Relaxed structures: Rb2K2CdP2

In Rb2K2CdP2, every Cd atom was replaced by Mg, Zn or Hg. Each began in the structure of Rb2K2CdP2, and the atoms and the lattice relaxed within its symmetry.

Rb2K2CdP2 (R-3m), relaxed in PBEsol (VASP):
{"group": "R-3m", "cell": {"a": 5.808, "c": 26.693}, "sites": [["Cd", "3a", 0, 0, 0], ["K", "6c", 0, 0, 0.2082], ["P", "6c", 0, 0, 0.0897], ["Rb", "6c", 0, 0, 0.3922]]}

Rb2K2CdP2 (R-3m), relaxed in BEEF-vdW (VASP):
{"group": "R-3m", "cell": {"a": 5.959, "c": 27.366}, "sites": [["Cd", "3a", 0, 0, 0], ["K", "6c", 0, 0, 0.2078], ["P", "6c", 0, 0, 0.0894], ["Rb", "6c", 0, 0, 0.3924]]}

Rb2K2CdP2 (R-3m), relaxed in PBEsol+D3 (SIESTA):
{"group": "R-3m", "cell": {"a": 5.778, "c": 26.22}, "sites": [["Cd", "3a", 0, 0, 0], ["K", "6c", 0, 0, 0.2106], ["P", "6c", 0, 0, 0.0914], ["Rb", "6c", 0, 0, 0.3956]]}

Rb2K2MgP2 (R-3m), relaxed in r2SCAN (VASP):
{"group": "R-3m", "cell": {"a": 5.93, "c": 26.805}, "sites": [["K", "6c", 0, 0, 0.209], ["Mg", "3a", 0, 0, 0], ["P", "6c", 0, 0, 0.0887], ["Rb", "6c", 0, 0, 0.3989]]}

Rb2K2MgP2 (R-3m), relaxed in PBEsol+D3 (SIESTA):
{"group": "R-3m", "cell": {"a": 5.829, "c": 26.249}, "sites": [["K", "6c", 0, 0, 0.2116], ["Mg", "3a", 0, 0, 0], ["P", "6c", 0, 0, 0.0912], ["Rb", "6c", 0, 0, 0.4016]]}

Rb2K2ZnP2 (R-3m), relaxed in r2SCAN (VASP):
{"group": "R-3m", "cell": {"a": 5.822, "c": 25.941}, "sites": [["K", "6c", 0, 0, 0.2084], ["P", "6c", 0, 0, 0.0847], ["Rb", "6c", 0, 0, 0.3831], ["Zn", "3a", 0, 0, 0]]}

Rb2K2ZnP2 (R-3m), relaxed in PBEsol+D3 (SIESTA):
{"group": "R-3m", "cell": {"a": 5.716, "c": 25.466}, "sites": [["K", "6c", 0, 0, 0.2099], ["P", "6c", 0, 0, 0.087], ["Rb", "6c", 0, 0, 0.3872], ["Zn", "3a", 0, 0, 0]]}

Rb2K2HgP2 (R-3m), relaxed in BEEF-vdW (VASP):
{"group": "R-3m", "cell": {"a": 5.936, "c": 27.424}, "sites": [["Hg", "3a", 0, 0, 0], ["K", "6c", 0, 0, 0.2074], ["P", "6c", 0, 0, 0.0894], ["Rb", "6c", 0, 0, 0.39]]}

Rb2K2HgP2 (R-3m), relaxed in r2SCAN (VASP):
{"group": "R-3m", "cell": {"a": 5.847, "c": 26.953}, "sites": [["Hg", "3a", 0, 0, 0], ["K", "6c", 0, 0, 0.2074], ["P", "6c", 0, 0, 0.089], ["Rb", "6c", 0, 0, 0.389]]}

Rb2K2HgP2 (R-3m), relaxed in PBEsol+D3 (SIESTA):
{"group": "R-3m", "cell": {"a": 5.72, "c": 26.306}, "sites": [["Hg", "3a", 0, 0, 0], ["K", "6c", 0, 0, 0.2093], ["P", "6c", 0, 0, 0.0911], ["Rb", "6c", 0, 0, 0.3925]]}

Rb2K2MgP2 (R-3m), held on the lattice of Rb2K2CdP2, relaxed in PBEsol (VASP):
{"group": "R-3m", "cell": {"a": 5.808, "c": 26.693}, "sites": [["K", "6c", 0, 0, 0.2086], ["Mg", "3a", 0, 0, 0], ["P", "6c", 0, 0, 0.0894], ["Rb", "6c", 0, 0, 0.3975]]}

Rb2K2MgP2 (R-3m), held on the lattice of Rb2K2CdP2, relaxed in r2SCAN (VASP):
{"group": "R-3m", "cell": {"a": 5.878, "c": 26.906}, "sites": [["K", "6c", 0, 0, 0.2086], ["Mg", "3a", 0, 0, 0], ["P", "6c", 0, 0, 0.0884], ["Rb", "6c", 0, 0, 0.3979]]}

Rb2K2MgP2 (R-3m), held on the lattice of Rb2K2CdP2, relaxed in PBEsol+D3 (SIESTA):
{"group": "R-3m", "cell": {"a": 5.778, "c": 26.22}, "sites": [["K", "6c", 0, 0, 0.2115], ["Mg", "3a", 0, 0, 0], ["P", "6c", 0, 0, 0.0912], ["Rb", "6c", 0, 0, 0.401]]}
